Relaxed structures: P42/mnm GeO2(100) on P63/mmc MoSe2(0001)

6 cells of GeO2(100) on 8 of MoSe2(0001), with [001] along [1-100]; the film is strained by +0.3% and −0.3% in the plane and +0.0% along its normal. The learned potential PET-MAD placed the film on the substrate, for up to three pairs of terminations. DFT then relaxed up to 6 Å on each side of the interface, with the rest of the substrate held and the rest of the film rigid, and the same atoms of each slab alone.

The strained slab of P42/mnm GeO2(100) alone (48 Ge and 96 O atoms), relaxed in r2SCAN+rVV10:
144
Lattice="0 5.733 0 -13.2399 0 0 0 0 30.72" pbc="T T F"
O -10.223 1.411 6.689
O -5.809 1.411 6.689
O -1.396 1.41 6.69
O -10.222 4.276 6.688
O -5.809 4.277 6.689
O -1.395 4.277 6.689
Ge -9.705 2.843 7.665
Ge -5.291 2.844 7.663
Ge -0.878 2.844 7.664
Ge -9.704 5.71 7.663
Ge -5.29 5.71 7.664
Ge -0.877 5.71 7.664
O -13.041 1.413 8.441
O -8.629 1.411 8.442
O -4.215 1.413 8.441
O -13.042 4.279 8.441
O -8.629 4.279 8.441
O -4.215 4.279 8.441
O -10.917 2.845 9.042
O -6.503 2.844 9.041
O -2.089 2.845 9.041
O -10.916 5.712 9.041
O -6.502 5.711 9.041
O -2.088 5.712 9.042
Ge -11.833 1.411 9.861
Ge -7.42 1.411 9.861
Ge -3.007 1.411 9.861
Ge -11.833 4.278 9.861
Ge -7.419 4.277 9.861
Ge -3.006 4.278 9.86
O -12.685 2.845 10.713
O -8.273 2.845 10.711
O -3.859 2.846 10.712
O -12.686 5.712 10.712
O -8.272 5.711 10.713
O -3.859 5.712 10.713
O -10.479 1.412 11.204
O -6.065 1.412 11.204
O -1.653 1.412 11.204
O -10.479 4.278 11.205
O -6.065 4.278 11.205
O -1.652 4.279 11.204
Ge -9.628 2.844 12.061
Ge -5.215 2.844 12.061
Ge -0.802 2.844 12.061
Ge -9.628 5.711 12.061
Ge -5.215 5.711 12.061
Ge -0.802 5.711 12.061
O -13.198 1.415 12.929
O -8.785 1.415 12.929
O -4.372 1.415 12.929
O -13.198 4.281 12.929
O -8.785 4.281 12.929
O -4.372 4.281 12.929
O -10.992 2.848 13.392
O -6.579 2.848 13.392
O -2.165 2.848 13.392
O -10.992 5.715 13.392
O -6.579 5.715 13.392
O -2.165 5.715 13.392
Ge -11.835 1.411 14.261
Ge -7.421 1.411 14.261
Ge -3.008 1.411 14.261
Ge -11.835 4.277 14.261
Ge -7.421 4.277 14.261
Ge -3.008 4.277 14.261
O -12.678 2.841 15.129
O -8.265 2.841 15.129
O -3.851 2.841 15.129
O -12.678 5.708 15.129
O -8.265 5.708 15.129
O -3.851 5.708 15.129
O -10.472 1.409 15.592
O -6.058 1.409 15.592
O -1.645 1.409 15.592
O -10.472 4.275 15.592
O -6.058 4.275 15.592
O -1.645 4.275 15.592
Ge -9.628 2.844 16.459
Ge -5.215 2.844 16.459
Ge -0.802 2.844 16.459
Ge -9.628 5.711 16.459
Ge -5.215 5.711 16.459
Ge -0.802 5.711 16.459
O -13.198 1.415 17.328
O -8.785 1.415 17.328
O -4.372 1.415 17.328
O -13.198 4.281 17.328
O -8.785 4.281 17.328
O -4.372 4.281 17.328
O -10.992 2.848 17.791
O -6.579 2.848 17.791
O -2.165 2.848 17.791
O -10.992 5.715 17.791
O -6.579 5.715 17.791
O -2.165 5.715 17.791
Ge -11.835 1.411 18.659
Ge -7.421 1.411 18.659
Ge -3.008 1.411 18.659
Ge -11.835 4.277 18.659
Ge -7.421 4.277 18.659
Ge -3.008 4.277 18.659
O -12.685 2.845 19.517
O -8.272 2.845 19.517
O -3.858 2.845 19.517
O -12.685 5.711 19.517
O -8.272 5.711 19.517
O -3.858 5.711 19.517
O -10.478 1.412 20.008
O -6.065 1.412 20.008
O -1.652 1.412 20.008
O -10.478 4.278 20.008
O -6.065 4.278 20.008
O -1.652 4.278 20.008
Ge -9.626 2.844 20.86
Ge -5.213 2.844 20.86
Ge -0.799 2.844 20.86
Ge -9.626 5.711 20.86
Ge -5.213 5.711 20.86
Ge -0.799 5.711 20.86
O -13.122 1.411 21.679
O -8.709 1.411 21.679
O -4.296 1.411 21.679
O -13.122 4.278 21.679
O -8.709 4.278 21.679
O -4.296 4.278 21.679
O -10.835 2.845 22.279
O -6.422 2.845 22.279
O -2.008 2.845 22.279
O -10.835 5.712 22.279
O -6.422 5.712 22.279
O -2.008 5.712 22.279
Ge -11.91 1.41 23.057
Ge -7.497 1.41 23.057
Ge -3.084 1.41 23.057
Ge -11.91 4.276 23.057
Ge -7.497 4.276 23.057
Ge -3.084 4.276 23.057
O -12.428 2.843 24.032
O -8.015 2.843 24.032
O -3.602 2.843 24.032
O -12.428 5.71 24.032
O -8.015 5.71 24.032
O -3.602 5.71 24.032
